Relaxed surfaces of Pr3Ni4Ga4 (I-43m)

Miller indices refer to the conventional cell with roughly a = 7.5 Å. A slab's termination, or an adsorbate's site, needn't be the most stable one. Unless it was free, the lattice is the bulk crystal's, which may come from another functional.

A (211) slab (12 Ga, 12 Ni and 9 Pr atoms, net moment 4.6 μB), relaxed in r2SCAN with the first 14 atoms held:
33
Lattice="6.4267 0 0 0 10.4947 0 0 0 24.6487" pbc="T T F"
Ga 1.749 0 10.81
Ni 5.836 0 10.81
Pr 4.284 5.247 10.81
Ga 0.845 5.247 11.449
Ga 5.129 2.07 12.005
Ga 5.129 8.425 12.005
Ni 3.767 0 12.272
Pr 2.142 2.624 12.324
Pr 2.142 7.871 12.324
Ni 5.91 3.981 13.108
Ni 5.91 6.514 13.108
Pr 0 0 13.839
Ni 1.551 5.247 13.839
Ga 3.892 5.247 13.839
Pr 2.331 0 7.881
Ga 5.338 0 8.418
Ga 2.951 3.138 8.945
Ga 2.951 7.356 8.945
Pr 6.374 2.726 9.257
Pr 6.374 7.769 9.257
Ni 1.903 5.247 9.41
Ni 3.808 1.254 10.034
Ni 3.808 9.241 10.034
Ga 3.049 0 14.377
Ga 0.961 3.333 15.192
Ni 5.918 5.247 15.153
Ga 0.961 7.162 15.192
Pr 4.32 2.72 15.597
Pr 4.32 7.775 15.597
Ni 1.613 1.213 15.875
Ni 1.613 9.281 15.875
Ni 3.807 0 16.518
Ga 6.144 0 16.831

A (211) slab (12 Ga, 12 Ni and 9 Pr atoms, net moment 4.6 μB), relaxed in r2SCAN with the first 20 atoms held:
33
Lattice="6.4267 0 0 0 10.4947 0 0 0 24.6487" pbc="T T F"
Pr 2.331 0 6.631
Ga 5.338 0 7.168
Ga 2.951 3.138 7.695
Ga 2.951 7.356 7.695
Pr 6.374 2.726 8.007
Pr 6.374 7.769 8.007
Ni 1.903 5.247 8.16
Ni 3.808 1.254 8.784
Ni 3.808 9.241 8.784
Ga 1.749 0 9.56
Ni 5.836 0 9.56
Pr 4.284 5.247 9.56
Ga 0.845 5.247 10.199
Ga 5.129 2.07 10.755
Ga 5.129 8.425 10.755
Ni 3.767 0 11.022
Pr 2.142 2.624 11.074
Pr 2.142 7.871 11.074
Ni 5.91 3.981 11.858
Ni 5.91 6.514 11.858
Ni 1.584 5.247 12.511
Pr 6.381 0 12.591
Ga 3.896 5.247 12.607
Ga 3.019 0 13.117
Ga 0.987 3.352 13.934
Ni 5.946 5.247 13.89
Ga 0.987 7.143 13.934
Pr 4.341 2.711 14.345
Pr 4.341 7.784 14.345
Ni 1.604 1.218 14.615
Ni 1.604 9.277 14.615
Ni 3.806 0 15.251
Ga 6.145 0 15.579

A (211) slab with N added as an adsorbate (12 Ga, 1 N, 12 Ni and 9 Pr atoms, net moment 3.2 μB), relaxed in r2SCAN with the first 21 atoms held:
34
Lattice="6.4267 0 0 0 10.4947 0 0 0 24.6487" pbc="T T F"
Ga 6.144 0 6.568
Ni 3.807 0 6.881
Ni 1.613 1.213 7.524
Ni 1.613 9.281 7.524
Pr 4.32 2.72 7.802
Pr 4.32 7.775 7.802
Ga 0.961 3.333 8.207
Ni 5.918 5.247 8.245
Ga 0.961 7.162 8.207
Ga 3.049 0 9.022
Pr 0 0 9.56
Ni 1.551 5.247 9.56
Ga 3.892 5.247 9.56
Ni 5.91 3.981 10.291
Ni 5.91 6.514 10.291
Ni 3.767 0 11.127
Pr 2.142 2.624 11.074
Pr 2.142 7.871 11.074
Ga 5.129 2.07 11.394
Ga 5.129 8.425 11.394
Ga 0.845 5.247 11.95
Ni 5.895 0 12.481
Ga 1.774 0 12.603
Pr 4.268 5.248 12.6
Ni 3.847 1.252 13.358
Ni 3.847 9.242 13.357
N 6.25 5.248 13.891
Ni 1.827 5.249 14.069
Pr 6.323 2.903 14.21
Pr 6.324 7.592 14.21
Ga 2.91 3.127 14.423
Ga 2.911 7.369 14.426
Ga 5.432 0 14.849
Pr 2.435 10.493 15.505
